Relaxed structures: P63/mmc Sr(0001) on Fm-3m Cu(111)

1 cell of Sr(0001) on 3 of Cu(111), with [2-1-10] along [1-21]; the film is strained by +2.2% and +2.2% in the plane and −0.9% along its normal. The learned potential PET-MAD placed the film on the substrate, for up to three pairs of terminations. DFT then relaxed up to 6 Å on each side of the interface, with the rest of the substrate held and the rest of the film rigid, and the same atoms of each slab alone.

The interface (Cu18Sr4), relaxed in r2SCAN+rVV10:
22
Lattice="0 4.3716 0 -3.7859 -2.1858 0 0 0 38.4" pbc="T T F"
Cu -3.785 0.724 7.565
Cu -1.261 0.724 7.565
Cu -2.523 2.909 7.565
Cu -2.524 1.452 9.592
Cu 0 1.452 9.592
Cu -1.262 3.638 9.592
Cu -2.519 0.002 11.625
Cu -3.781 2.188 11.625
Cu -1.257 2.188 11.625
Cu -2.525 -1.452 13.669
Cu -3.785 0.737 13.668
Cu -1.26 0.734 13.669
Cu -1.294 -0.731 15.71
Cu -2.505 1.455 15.707
Cu -0.007 1.5 15.709
Cu -3.784 -2.175 17.604
Cu -2.523 0.01 17.868
Cu -1.262 2.193 17.871
Sr -3.785 2.149 20.355
Sr -1.257 2.151 23.961
Sr 0 4.32 27.443
Sr -1.26 2.144 30.865

The strained slab of P63/mmc Sr(0001) alone (Sr4), relaxed in r2SCAN+rVV10:
4
Lattice="0 4.3716 0 -3.7859 -2.1858 0 0 0 24" pbc="T T F"
Sr -3.772 2.161 6.844
Sr -1.254 2.161 10.261
Sr -3.78 2.136 13.734
Sr -1.254 2.146 17.156
